Relaxed surfaces of Sc2TeO6 (P321)

Miller indices refer to the conventional cell with roughly a = 8.7 Å, c = 4.8 Å. A slab's termination, or an adsorbate's site, needn't be the most stable one. Unless it was free, the lattice is the bulk crystal's, which may come from another functional.

A (10-10) slab (36 O, 12 Sc and 6 Te atoms), relaxed in r2SCAN+rVV10:
54
Lattice="4.7938 0 0 0 8.7417 0 0 0 29.3829" pbc="T T F"
O 1.702 1.495 7.458
O 1.286 4.497 7.529
O 1.305 7.55 7.46
Sc 0.269 5.956 8.172
Te 2.299 0.046 8.441
Sc 2.262 3.2 8.523
O 3.44 7.351 9.02
O 3.532 1.318 9.202
O 3.729 4.509 9.296
O 1.291 8.614 10.017
O 1.053 5.716 10.076
O 1.056 2.925 10.174
Sc 4.748 1.148 10.92
Te 4.772 4.339 10.885
Sc 2.46 6.936 10.895
O 3.733 2.906 11.595
O 3.728 5.649 11.813
O 3.486 8.554 11.847
O 1.029 4.45 12.485
O 1.33 1.332 12.599
O 1.35 7.298 12.658
Sc 2.382 3.062 13.132
Te 2.399 8.712 13.431
Sc 0.009 5.958 13.707
O 3.48 1.42 14.081
O 3.465 4.382 14.358
O 3.487 7.423 14.355
O 1.328 0.011 15.025
O 1.306 3.052 15.028
O 1.313 5.79 15.302
Sc 4.785 1.587 15.676
Te 2.394 4.341 15.952
Sc 2.412 7.433 16.251
O 3.444 2.927 16.724
O 3.464 5.703 16.783
O 3.765 0.08 16.898
O 1.308 4.183 17.536
O 1.065 1.279 17.57
O 1.061 7.277 17.787
Sc 2.334 2.565 18.488
Sc 0.046 5.518 18.463
Te 0.022 8.71 18.498
O 3.738 7.296 19.209
O 3.74 1.345 19.307
O 3.503 4.243 19.366
O 1.065 0.138 20.087
O 1.262 5.689 20.18
O 1.354 2.98 20.363
Te 2.495 4.417 20.942
Sc 2.532 7.57 20.86
Sc 4.525 1.585 21.211
O 3.507 0.126 21.854
O 3.489 3.179 21.923
O 3.092 5.866 21.925

A (30-32) slab (162 O, 54 Sc and 27 Te atoms), relaxed in r2SCAN+rVV10 with the first 87 atoms held:
243
Lattice="8.7417 0 0 0 20.8824 0 0 0 31.5024" pbc="T T F"
O 1.404 15.029 12.718
O 7.383 15.086 12.664
O 7.289 1.017 12.779
O 2.919 3.398 13.51
O 3.012 10.211 13.625
O 5.775 10.268 13.571
O 5.66 3.193 13.704
O 8.696 3.183 13.688
O 0.163 17.109 13.71
O 5.813 17.475 13.717
Sc 7.119 11.941 13.816
Sc 5.652 15.434 13.804
O 8.609 10.33 13.892
O 3.061 17.309 13.875
Te 0 1.287 14.007
Sc 6.179 8.253 14.013
Te 0 15.22 14.019
Te 4.371 18.695 14.013
Sc 7.615 18.695 14.013
O 8.609 6.177 14.135
Sc 5.652 1.072 14.222
Sc 7.119 4.565 14.21
O 3.061 20.08 14.152
O 5.66 13.314 14.322
O 8.696 13.323 14.338
O 5.813 19.914 14.31
O 0.163 20.28 14.317
O 3.012 6.296 14.402
O 5.775 6.239 14.456
O 2.919 13.109 14.517
O 7.289 15.49 15.248
O 1.404 1.477 15.309
O 7.383 1.42 15.363
O 4.534 8.318 15.448
O 1.289 15.285 15.442
O 4.325 15.275 15.426
Sc 1.282 6.644 15.542
O 1.442 8.685 15.455
O 4.239 1.539 15.63
Sc 2.749 3.151 15.554
O 7.432 8.519 15.612
Te 4.371 13.379 15.745
Te 4.371 6.429 15.757
Te 0 9.904 15.751
Sc 3.244 9.904 15.751
Sc 1.808 20.345 15.751
O 7.432 11.29 15.89
Sc 2.749 16.657 15.948
O 4.239 18.269 15.872
O 1.442 11.124 16.048
Sc 1.282 13.164 15.96
O 1.289 4.523 16.06
O 4.325 4.533 16.076
O 4.534 11.49 16.055
O 7.383 18.388 16.139
O 1.404 18.331 16.194
O 7.289 4.318 16.255
O 2.919 6.699 16.985
O 5.775 13.569 17.047
O 3.012 13.512 17.101
O 5.66 6.495 17.18
O 8.696 6.485 17.164
O 0.163 20.41 17.186
O 5.813 20.777 17.193
Sc 7.119 15.243 17.292
Sc 5.652 18.736 17.28
O 8.609 13.631 17.368
O 3.061 20.61 17.35
Te 4.371 1.114 17.489
Sc 7.615 1.114 17.489
Te 0 4.588 17.483
Sc 6.179 11.555 17.489
Te 0 18.521 17.495
O 3.061 2.499 17.628
O 8.609 9.478 17.61
Sc 5.652 4.374 17.698
Sc 7.119 7.867 17.686
O 5.813 2.333 17.786
O 0.163 2.699 17.793
O 5.66 16.615 17.798
O 8.696 16.625 17.814
O 5.775 9.54 17.932
O 3.012 9.597 17.877
O 2.919 16.41 17.993
O 7.289 18.791 18.723
O 7.383 4.722 18.839
O 1.404 4.779 18.784
O 2.993 6.497 7.605
O 2.798 20.686 7.555
O 1.595 15.33 8.284
O 1.653 2.186 8.362
O 4.448 1.767 8.473
O 4.363 8.755 8.515
O 7.931 1.612 8.565
O 1.365 8.718 8.555
Sc 1.105 0.127 8.664
O 7.462 4.421 8.739
O 4.203 15.854 8.701
O 3.771 11.888 8.823
Sc 2.417 16.944 8.791
Te 0.123 3.222 8.888
Sc 3.331 3.384 8.94
O 1.433 4.595 8.875
Sc 1.326 6.902 8.917
Te 4.259 6.943 8.873
Sc 2.077 13.505 8.869
Te 4.094 20.85 8.898
O 4.629 5.002 9.017
Sc 2.706 10.11 9.043
O 1.197 18.845 9.032
O 4.307 18.981 8.998
O 1.186 11.639 9.134
O 7.171 11.608 9.258
O 7.238 18.564 9.355
O 5.945 7.002 9.787
Sc 5.356 12.099 10.011
O 2.707 0.221 10.143
O 0.126 13.768 10.074
O 5.597 20.87 10.108
O 5.873 14.139 10.157
O 2.997 6.912 10.261
O 8.647 20.732 10.306
Sc 6.285 4.944 10.365
O 8.567 6.987 10.379
Sc 7.126 8.715 10.476
Te 8.576 11.903 10.47
O 3.097 14.01 10.479
Te 4.457 15.391 10.486
Te 8.682 18.8 10.499
Sc 5.641 18.628 10.59
Sc 7.121 1.217 10.698
O 8.68 2.861 10.71
Sc 7.65 15.28 10.667
O 0.256 16.887 10.728
O 5.607 10 10.822
O 5.906 16.589 10.816
O 3.114 16.783 10.756
O 5.793 2.966 10.919
O 3.019 3.072 10.914
O 8.636 9.99 10.897
O 2.9 9.779 11.067
O 1.265 11.993 11.842
O 7.289 12.233 11.833
O 1.38 19.015 11.802
O 4.579 5.042 11.922
O 4.295 11.966 11.909
O 7.367 18.935 11.912
O 1.449 5.372 11.993
O 7.425 5.208 12.096
O 4.257 19.146 12.149
Sc 2.692 20.668 12.148
Sc 1.311 3.356 12.155
Te 4.41 3.163 12.268
Te 0.001 6.586 12.251
Sc 3.244 6.612 12.338
Te 4.364 10.097 12.27
Sc 1.818 17.035 12.28
O 7.388 7.96 12.383
Sc 2.747 13.328 12.447
O 4.319 14.958 12.365
Sc 1.277 9.925 12.454
O 1.299 1.229 12.607
O 4.33 1.267 12.565
O 1.404 7.833 12.556
O 4.548 8.185 12.565
O 4.548 11.624 18.938
O 1.404 11.975 18.946
O 4.33 18.541 18.937
O 1.299 18.579 18.895
Sc 1.277 9.883 19.049
O 4.319 4.85 19.138
Sc 2.747 6.48 19.056
O 7.388 11.848 19.12
Sc 1.818 2.774 19.222
Te 4.364 9.711 19.233
Sc 3.244 13.196 19.165
Te 4.41 16.645 19.234
Te 0.001 13.222 19.251
Sc 1.311 16.452 19.347
O 4.257 0.662 19.353
O 7.425 14.6 19.406
Sc 2.692 20.022 19.355
O 1.449 14.436 19.51
O 7.367 0.873 19.591
O 4.295 7.842 19.593
O 4.579 14.766 19.58
O 1.38 0.793 19.7
O 7.289 7.576 19.669
O 1.265 7.816 19.66
O 2.9 10.029 20.435
O 8.636 9.819 20.605
O 3.019 16.737 20.589
O 5.793 16.842 20.584
O 3.114 3.025 20.746
O 5.906 3.219 20.686
O 5.607 9.808 20.681
O 0.256 2.921 20.775
Sc 7.65 4.528 20.835
O 8.68 16.947 20.792
Sc 7.121 18.591 20.804
Sc 5.641 1.18 20.913
Te 8.682 1.008 21.003
Te 4.457 4.417 21.017
O 3.097 5.798 21.023
Te 8.576 7.905 21.033
Sc 7.126 11.093 21.026
O 8.567 12.821 21.123
Sc 6.285 14.864 21.138
O 2.997 12.896 21.241
O 8.647 19.959 21.196
O 5.873 5.669 21.346
O 0.126 6.04 21.428
O 2.707 19.587 21.36
O 5.597 19.821 21.394
Sc 5.356 7.709 21.491
O 5.945 12.806 21.716
O 7.238 1.244 22.147
O 7.171 8.2 22.244
O 1.186 8.169 22.368
O 4.307 0.827 22.504
O 1.197 0.963 22.47
Sc 2.706 9.699 22.459
O 4.629 14.806 22.486
Sc 2.077 6.303 22.633
Sc 1.326 12.906 22.585
Te 4.259 12.865 22.629
O 1.433 15.213 22.628
Sc 3.331 16.425 22.562
Te 0.123 16.586 22.615
Te 4.094 19.84 22.604
Sc 2.417 2.864 22.711
O 3.771 7.92 22.679
O 4.203 3.954 22.801
O 7.462 15.387 22.763
Sc 1.105 19.681 22.839
O 1.365 11.09 22.947
O 7.931 18.196 22.937
O 4.363 11.054 22.987
O 4.448 18.041 23.03
O 1.653 17.623 23.14
O 1.595 4.479 23.218
O 2.993 13.311 23.897
O 2.798 20.005 23.947
